Relaxed crystal structures

BaGe4 (I4/mmm), relaxed in r2SCAN:
{"group": "I4/mmm", "cell": {"a": 4.741, "c": 10.93}, "sites": [["Ba", "2a", 0, 0, 0], ["Ge", "4d", 0, 0.5, 0.25], ["Ge", "4e", 0, 0, 0.3575]]}

BaGe5 (P6/mmm), relaxed in PBEsol:
{"group": "P6/mmm", "cell": {"a": 4.766, "c": 6.751}, "sites": [["Ba", "1a", 0, 0, 0], ["Ge", "1b", 0, 0, 0.5], ["Ge", "4h", "1/3", "2/3", 0.3127]]}

BaMgGe4 (P6/mmm), relaxed in r2SCAN:
{"group": "P6/mmm", "cell": {"a": 4.754, "c": 7.169}, "sites": [["Ba", "1a", 0, 0, 0], ["Mg", "1b", 0, 0, 0.5], ["Ge", "4h", "1/3", "2/3", 0.3178]]}

BaZnGe3 (I-4m2), relaxed in PBEsol:
{"group": "I-4m2", "cell": {"a": 4.53, "c": 10.979}, "sites": [["Ba", "2a", 0, 0, 0], ["Zn", "2c", 0, 0.5, 0.25], ["Ge", "2d", 0, 0.5, 0.75], ["Ge", "4e", 0, 0, 0.3728]]}

BaSnGe4 (P6/mmm), relaxed in r2SCAN:
{"group": "P6/mmm", "cell": {"a": 4.913, "c": 7.009}, "sites": [["Ba", "1a", 0, 0, 0], ["Sn", "1b", 0, 0, 0.5], ["Ge", "4h", "1/3", "2/3", 0.3139]]}

BaGe5 (P6/mmm), relaxed in r2SCAN:
{"group": "P6/mmm", "cell": {"a": 4.789, "c": 6.903}, "sites": [["Ba", "1a", 0, 0, 0], ["Ge", "1b", 0, 0, 0.5], ["Ge", "4h", "1/3", "2/3", 0.3161]]}

BaSnGe3 (I4mm), relaxed in r2SCAN:
{"group": "I4mm", "cell": {"a": 5.115, "c": 9.902}, "sites": [["Ba", "2a", 0, 0, 0.99], ["Ge", "4b", 0, 0.5, 0.2453], ["Ge", "2a", 0, 0, 0.3341], ["Sn", "2a", 0, 0, 0.6202]]}

BaCaGe4 (P6/mmm), relaxed in PBEsol:
{"group": "P6/mmm", "cell": {"a": 4.407, "c": 8.844}, "sites": [["Ba", "1a", 0, 0, 0], ["Ca", "1b", 0, 0, 0.5], ["Ge", "4h", "1/3", "2/3", 0.271]]}

BaGe3 (Pm-3m), relaxed in PBEsol:
{"group": "Pm-3m", "cell": {"a": 4.543}, "sites": [["Ba", "1a", 0, 0, 0], ["Ge", "3c", 0, 0.5, 0.5]]}

BaSrGe6 (P-6m2), relaxed in r2SCAN:
{"group": "P-6m2", "cell": {"a": 6.713, "c": 5.106}, "sites": [["Ba", "1d", "1/3", "2/3", 0.5], ["Sr", "1e", "2/3", "1/3", 0], ["Ge", "3j", 0.1283, 0.8717, 0], ["Ge", "3k", 0.8715, 0.1285, 0.5]]}

Ba2GaGe3 (P-6m2), relaxed in r2SCAN:
{"group": "P-6m2", "cell": {"a": 4.395, "c": 10.036}, "sites": [["Ba", "2g", 0, 0, 0.2573], ["Ga", "1c", "1/3", "2/3", 0], ["Ge", "1e", "2/3", "1/3", 0], ["Ge", "1d", "1/3", "2/3", 0.5], ["Ge", "1f", "2/3", "1/3", 0.5]]}
